Relaxed surfaces of MnAlB (Cmcm)

Miller indices refer to the conventional cell with roughly a = 2.9 Å, b = 14.1 Å, c = 2.9 Å. A slab's termination, or an adsorbate's site, needn't be the most stable one. Unless it was free, the lattice is the bulk crystal's, which may come from another functional.

A (010) slab (8 Al, 8 B and 8 Mn atoms), relaxed in RPBE:
24
Lattice="3.038 0 0 0 5.852 0 0 0 26.7356" pbc="T T F"
Al 0.76 2.863 7.079
Al 0.76 5.789 7.079
Mn 2.279 1.402 8.679
Mn 2.279 4.328 8.679
B 0.76 2.864 9.374
B 0.76 5.79 9.374
B 2.279 2.862 10.279
B 2.279 5.788 10.279
Mn 0.76 1.398 11.035
Mn 0.76 4.324 11.035
Al 2.279 2.861 12.516
Al 2.279 5.787 12.516
Al 0.76 1.389 14.219
Al 0.76 4.315 14.219
Mn 2.279 2.852 15.7
Mn 2.279 5.778 15.7
B 0.76 1.388 16.456
B 0.76 4.314 16.456
B 2.279 1.386 17.361
B 2.279 4.312 17.361
Mn 0.76 2.848 18.057
Mn 0.76 5.774 18.057
Al 2.279 1.387 19.657
Al 2.279 4.313 19.657

A (010) slab with H added as an adsorbate (16 Al, 16 B, 1 H and 16 Mn atoms), relaxed in RPBE with the first 24 atoms held:
49
Lattice="-6.0761 0 0 -3.038 -5.852 0 0 0 26.7356" pbc="T T F"
Al -5.317 -2.989 5.829
Al -2.279 -2.989 5.829
Al -5.317 -0.063 5.829
Al -2.279 -0.063 5.829
Mn -6.836 -4.45 7.429
Mn -3.798 -4.45 7.429
Mn -6.836 -1.524 7.429
Mn -3.798 -1.524 7.429
B -5.317 -2.988 8.124
B -2.279 -2.988 8.124
B -5.317 -0.062 8.124
B -2.279 -0.062 8.124
B -6.836 -2.99 9.029
B -3.798 -2.99 9.029
B -3.798 -0.064 9.029
B -0.76 -0.064 9.029
Mn -8.355 -4.454 9.785
Mn -5.317 -4.454 9.785
Mn -5.317 -1.528 9.785
Mn -2.279 -1.528 9.785
Al -6.836 -2.991 11.266
Al -3.798 -2.991 11.266
Al -3.798 -0.065 11.266
Al -0.76 -0.065 11.266
Al -8.352 -4.462 12.968
Al -5.319 -4.462 12.968
Al -5.316 -1.536 12.968
Al -2.279 -1.536 12.968
Mn -6.836 -2.999 14.448
Mn -3.798 -2.999 14.447
Mn -3.798 -0.074 14.448
Mn -0.76 -0.074 14.447
B -8.353 -4.463 15.206
B -5.318 -4.463 15.206
B -5.317 -1.537 15.204
B -2.279 -1.537 15.204
B -6.836 -4.465 16.114
B -3.798 -4.464 16.099
B -3.798 -1.56 16.097
B -6.836 -1.517 16.097
Mn -5.35 -3.006 16.809
Mn -2.245 -3.006 16.809
Mn -5.283 -0.072 16.809
Mn -2.312 -0.072 16.809
Al -3.798 -4.464 18.349
Al -3.798 -1.596 18.355
Al -6.836 -1.48 18.356
Al -6.836 -4.464 18.511
H -6.836 -4.465 20.123

A (010) slab with N added as an adsorbate (16 Al, 16 B, 16 Mn and 1 N atoms, net moment 0.5 μB), relaxed in RPBE with the first 24 atoms held:
49
Lattice="-6.0761 0 0 -3.038 -5.852 0 0 0 26.7356" pbc="T T F"
Al -5.317 -2.989 5.829
Al -2.279 -2.989 5.829
Al -5.317 -0.063 5.829
Al -2.279 -0.063 5.829
Mn -6.836 -4.45 7.429
Mn -3.798 -4.45 7.429
Mn -6.836 -1.524 7.429
Mn -3.798 -1.524 7.429
B -5.317 -2.988 8.124
B -2.279 -2.988 8.124
B -5.317 -0.062 8.124
B -2.279 -0.062 8.124
B -6.836 -2.99 9.029
B -3.798 -2.99 9.029
B -3.798 -0.064 9.029
B -0.76 -0.064 9.029
Mn -8.355 -4.454 9.785
Mn -5.317 -4.454 9.785
Mn -5.317 -1.528 9.785
Mn -2.279 -1.528 9.785
Al -6.836 -2.991 11.266
Al -3.798 -2.991 11.266
Al -3.798 -0.065 11.266
Al -0.76 -0.065 11.266
Al -8.355 -4.467 12.96
Al -5.317 -4.465 12.976
Al -5.317 -1.536 12.976
Al -2.279 -1.534 12.96
Mn -6.832 -3.001 14.453
Mn -3.801 -3.001 14.453
Mn -3.797 -0.076 14.462
Mn -0.76 -0.076 14.462
B -8.354 -4.495 15.181
B -5.316 -4.465 15.223
B -5.316 -1.54 15.223
B -2.278 -1.509 15.181
B -6.835 -4.473 16.108
B -3.799 -4.472 16.108
B -6.834 -1.535 16.108
B -3.799 -1.535 16.108
Mn -2.279 -3.004 16.672
Mn -5.317 -3.004 16.832
Mn -5.316 -0.076 16.836
Mn -2.279 -0.082 16.836
Al -6.929 -4.398 18.373
Al -3.705 -4.399 18.373
Al -3.704 -1.61 18.373
Al -0.853 -1.61 18.373
N -2.279 -3.004 18.878
